Relaxed structures: P6/mmm NbB2(10-11) on Pmn21 WTe2(001)

8 cells of NbB2(10-11) on 5 of WTe2(001), with [1-210] along [010]; the film is strained by +2.4% and +1.3% in the plane and −0.4% along its normal. The learned potential PET-MAD placed the film on the substrate, for up to three pairs of terminations. DFT then relaxed up to 6 Å on each side of the interface, with the rest of the substrate held and the rest of the film rigid, and the same atoms of each slab alone.

The interface (96 B, 48 Nb, 40 Te and 20 W atoms), relaxed in r2SCAN+rVV10:
204
Lattice="0 6.2794 0 -17.4832 0 0 0 0 38.4" pbc="T T F"
Te -15.727 1.877 6.828
Te -12.23 1.877 6.828
Te -8.733 1.877 6.828
Te -5.237 1.877 6.828
Te -1.74 1.877 6.828
Te -17.48 4.989 7.435
Te -13.983 4.989 7.435
Te -10.486 4.989 7.435
Te -6.99 4.989 7.435
Te -3.493 4.989 7.435
W -17.476 2.506 8.803
W -13.98 2.506 8.803
W -10.483 2.506 8.803
W -6.987 2.506 8.803
W -3.49 2.506 8.803
W -15.736 0.273 9.014
W -12.24 0.273 9.014
W -8.743 0.273 9.014
W -5.247 0.273 9.014
W -1.75 0.273 9.014
Te -15.739 4.063 10.37
Te -12.242 4.063 10.37
Te -8.746 4.063 10.37
Te -5.249 4.063 10.37
Te -1.752 4.063 10.37
Te -13.986 0.895 10.991
Te -10.49 0.895 10.991
Te -6.993 0.895 10.991
Te -3.497 0.895 10.991
Te 0 0.895 10.991
Te -10.482 3.62 13.978
Te -6.985 3.6 14.029
Te -3.465 3.611 13.971
Te -17.473 3.645 14.089
Te -13.975 3.637 14.073
Te -12.215 0.514 14.593
Te -8.75 0.532 14.625
Te -5.214 0.517 14.61
Te -1.734 0.512 14.605
Te -15.72 0.483 14.769
W -12.164 2.98 15.992
W -8.788 2.995 15.993
W -5.171 2.994 15.969
W -1.798 2.982 16.008
W -15.717 3.027 16.059
W -6.977 5.251 16.142
W -13.813 5.246 16.248
W -10.497 5.242 16.163
W -3.476 5.231 16.158
W -0.129 5.243 16.269
Te -6.966 1.491 17.546
Te -10.519 1.401 17.618
Te -3.459 1.386 17.59
Te -13.924 1.461 17.559
Te -0.03 1.457 17.568
Te -5.261 4.639 18.087
Te -15.698 4.749 18.145
Te -8.713 4.659 18.08
Te -12.1 4.537 18.189
Te -1.858 4.558 18.198
B -8.804 0.924 20.717
B -0.086 0.937 20.652
B -13.203 2.502 20.703
B -4.449 2.51 20.71
B -8.835 4.075 20.667
B -13.209 5.644 20.734
B -4.442 5.64 20.728
B -0.065 4.067 20.757
Nb -2.586 0.95 21.016
Nb -11.303 0.955 21.018
Nb -6.923 2.47 21.025
Nb -11.336 4.083 21.018
Nb -2.543 4.093 21.028
Nb -15.676 5.613 21.026
B -13.794 0.931 21.08
B -5.046 0.933 21.086
Nb -15.673 2.491 21.057
B -9.411 2.502 21.096
B -0.675 2.497 21.116
Nb -6.918 5.638 21.073
B -0.664 5.655 21.134
B -13.8 4.065 21.157
B -5.035 4.065 21.181
B -9.419 5.646 21.155
B -14.944 0.927 22.675
B -6.194 0.93 22.679
B -10.568 2.504 22.662
B -1.829 2.502 22.668
B -14.939 4.067 22.684
B -6.199 4.063 22.683
B -10.57 5.645 22.663
B -1.827 5.65 22.669
Nb -17.411 0.925 23.062
Nb -8.668 0.928 23.062
Nb -13.036 2.505 23.066
Nb -4.291 2.509 23.066
Nb -17.412 4.069 23.07
Nb -8.672 4.062 23.074
Nb -13.037 5.645 23.065
Nb -4.292 5.643 23.076
B -11.151 0.935 23.364
B -2.412 0.935 23.369
B -15.524 2.496 23.381
B -6.784 2.497 23.377
B -11.148 4.072 23.379
B -2.404 4.074 23.379
B -15.524 5.64 23.382
B -6.779 5.637 23.388
B -12.318 0.93 24.775
B -3.574 0.931 24.775
B -16.693 2.5 24.775
B -7.949 2.501 24.777
B -12.32 4.07 24.77
B -3.578 4.07 24.778
B -16.692 5.641 24.777
B -7.953 5.64 24.774
Nb -14.8 0.931 25.126
Nb -6.061 0.934 25.121
Nb -10.435 2.495 25.123
Nb -1.692 2.5 25.122
Nb -14.806 4.071 25.124
Nb -6.06 4.068 25.13
Nb -10.436 5.643 25.121
Nb -1.69 5.638 25.124
B -17.28 0.93 25.457
B -8.538 0.93 25.457
B -12.909 2.5 25.457
B -4.167 2.5 25.457
B -17.28 4.069 25.457
B -8.538 4.069 25.457
B -12.909 5.639 25.457
B -4.167 5.639 25.457
B -9.691 0.931 26.841
B -0.949 0.931 26.841
B -14.061 2.501 26.841
B -5.32 2.501 26.841
B -9.691 4.07 26.841
B -0.949 4.07 26.841
B -14.061 5.64 26.841
B -5.32 5.64 26.841
Nb -12.141 0.932 27.189
Nb -3.399 0.932 27.189
Nb -16.512 2.502 27.189
Nb -7.77 2.502 27.189
Nb -12.141 4.072 27.189
Nb -3.399 4.072 27.189
Nb -16.512 5.642 27.189
Nb -7.77 5.642 27.189
B -14.613 0.931 27.534
B -5.871 0.931 27.534
B -10.242 2.501 27.534
B -1.5 2.501 27.534
B -14.613 4.071 27.534
B -5.871 4.071 27.534
B -10.242 5.64 27.534
B -1.5 5.64 27.534
B -15.765 0.93 28.925
B -7.023 0.93 28.925
B -11.394 2.5 28.925
B -2.652 2.5 28.925
B -15.765 4.07 28.925
B -7.023 4.07 28.925
B -11.394 5.64 28.925
B -2.652 5.64 28.925
Nb -9.488 0.932 29.249
Nb -0.746 0.932 29.249
Nb -13.858 2.502 29.249
Nb -5.117 2.502 29.249
Nb -9.488 4.072 29.249
Nb -0.746 4.072 29.249
Nb -13.858 5.642 29.249
Nb -5.117 5.642 29.249
B -11.977 0.931 29.616
B -3.235 0.931 29.616
B -16.347 2.501 29.616
B -7.606 2.501 29.616
B -11.977 4.071 29.616
B -3.235 4.071 29.616
B -16.347 5.64 29.616
B -7.606 5.64 29.616
Nb -15.574 0.931 31.243
B -13.105 0.933 31.209
Nb -6.832 0.931 31.243
B -4.364 0.933 31.209
B -17.476 2.503 31.209
Nb -11.203 2.501 31.243
B -8.734 2.503 31.209
Nb -2.462 2.501 31.243
Nb -15.574 4.071 31.243
B -13.105 4.073 31.209
Nb -6.832 4.071 31.243
B -4.364 4.073 31.209
B -17.476 5.643 31.209
Nb -11.203 5.641 31.243
B -8.734 5.643 31.209
Nb -2.462 5.641 31.243
B -9.374 0.931 31.616
B -0.633 0.931 31.616
B -13.745 2.501 31.616
B -5.004 2.501 31.616
B -9.374 4.071 31.616
B -0.633 4.071 31.616
B -13.745 5.64 31.616
B -5.004 5.64 31.616

The strained slab of P6/mmm NbB2(10-11) alone (96 B and 48 Nb atoms), relaxed in r2SCAN+rVV10:
144
Lattice="0 6.2794 0 -17.4832 0 0 0 0 24" pbc="T T F"
B -8.746 0.92 6.534
B -0.004 0.92 6.534
B -13.117 2.49 6.534
B -4.375 2.49 6.534
B -8.746 4.06 6.534
B -0.004 4.06 6.534
B -13.117 5.63 6.534
B -4.375 5.63 6.534
B -13.73 0.92 6.884
Nb -11.24 0.92 6.923
B -4.988 0.92 6.884
Nb -2.498 0.92 6.923
Nb -15.611 2.49 6.923
B -9.359 2.49 6.884
Nb -6.869 2.49 6.923
B -0.617 2.49 6.884
B -13.73 4.06 6.884
Nb -11.24 4.06 6.923
B -4.988 4.06 6.884
Nb -2.498 4.06 6.923
Nb -15.611 5.63 6.923
B -9.359 5.63 6.884
Nb -6.869 5.63 6.923
B -0.617 5.63 6.884
B -14.873 0.92 8.538
B -6.132 0.92 8.538
B -10.503 2.49 8.538
B -1.761 2.49 8.538
B -14.873 4.06 8.538
B -6.132 4.06 8.538
B -10.503 5.63 8.538
B -1.761 5.63 8.538
Nb -17.357 0.92 8.913
Nb -8.616 0.92 8.913
Nb -12.986 2.49 8.913
Nb -4.245 2.49 8.913
Nb -17.357 4.06 8.913
Nb -8.616 4.06 8.913
Nb -12.986 5.63 8.913
Nb -4.245 5.63 8.913
B -11.097 0.92 9.23
B -2.356 0.92 9.23
B -15.468 2.49 9.23
B -6.726 2.49 9.23
B -11.097 4.06 9.23
B -2.356 4.06 9.23
B -15.468 5.63 9.23
B -6.726 5.63 9.23
B -12.269 0.92 10.621
B -3.527 0.92 10.621
B -16.64 2.49 10.621
B -7.898 2.49 10.621
B -12.269 4.06 10.621
B -3.527 4.06 10.621
B -16.64 5.63 10.621
B -7.898 5.63 10.621
Nb -14.747 0.92 10.975
Nb -6.005 0.92 10.975
Nb -10.376 2.49 10.975
Nb -1.634 2.49 10.975
Nb -14.747 4.06 10.975
Nb -6.005 4.06 10.975
Nb -10.376 5.63 10.975
Nb -1.634 5.63 10.975
B -17.225 0.92 11.309
B -8.484 0.92 11.309
B -12.855 2.49 11.309
B -4.113 2.49 11.309
B -17.225 4.059 11.309
B -8.484 4.059 11.309
B -12.855 5.629 11.309
B -4.113 5.629 11.309
B -9.636 0.92 12.692
B -0.895 0.92 12.692
B -14.007 2.49 12.692
B -5.265 2.49 12.692
B -9.636 4.06 12.692
B -0.895 4.06 12.692
B -14.007 5.63 12.692
B -5.265 5.63 12.692
Nb -12.086 0.922 13.04
Nb -3.345 0.922 13.04
Nb -16.457 2.492 13.04
Nb -7.716 2.492 13.04
Nb -12.086 4.062 13.04
Nb -3.345 4.062 13.04
Nb -16.457 5.632 13.04
Nb -7.716 5.632 13.04
B -14.558 0.921 13.385
B -5.816 0.921 13.385
B -10.187 2.491 13.385
B -1.446 2.491 13.385
B -14.558 4.061 13.385
B -5.816 4.061 13.385
B -10.187 5.63 13.385
B -1.446 5.63 13.385
B -15.71 0.92 14.777
B -6.969 0.92 14.777
B -11.34 2.49 14.777
B -2.598 2.49 14.777
B -15.71 4.06 14.777
B -6.969 4.06 14.777
B -11.34 5.63 14.777
B -2.598 5.63 14.777
Nb -9.433 0.922 15.101
Nb -0.692 0.922 15.101
Nb -13.804 2.492 15.101
Nb -5.062 2.492 15.101
Nb -9.433 4.062 15.101
Nb -0.692 4.062 15.101
Nb -13.804 5.632 15.101
Nb -5.062 5.632 15.101
B -11.922 0.921 15.468
B -3.181 0.921 15.468
B -16.293 2.491 15.468
B -7.551 2.491 15.468
B -11.922 4.06 15.468
B -3.181 4.06 15.468
B -16.293 5.63 15.468
B -7.551 5.63 15.468
Nb -15.52 0.921 17.094
B -13.051 0.923 17.06
Nb -6.778 0.921 17.094
B -4.309 0.923 17.06
B -17.422 2.493 17.06
Nb -11.149 2.491 17.094
B -8.68 2.493 17.06
Nb -2.407 2.491 17.094
Nb -15.52 4.061 17.094
B -13.051 4.063 17.06
Nb -6.778 4.061 17.094
B -4.309 4.063 17.06
B -17.422 5.633 17.06
Nb -11.149 5.631 17.094
B -8.68 5.633 17.06
Nb -2.407 5.631 17.094
B -9.32 0.921 17.468
B -0.578 0.921 17.468
B -13.691 2.491 17.468
B -4.949 2.491 17.468
B -9.32 4.061 17.468
B -0.578 4.061 17.468
B -13.691 5.63 17.468
B -4.949 5.63 17.468
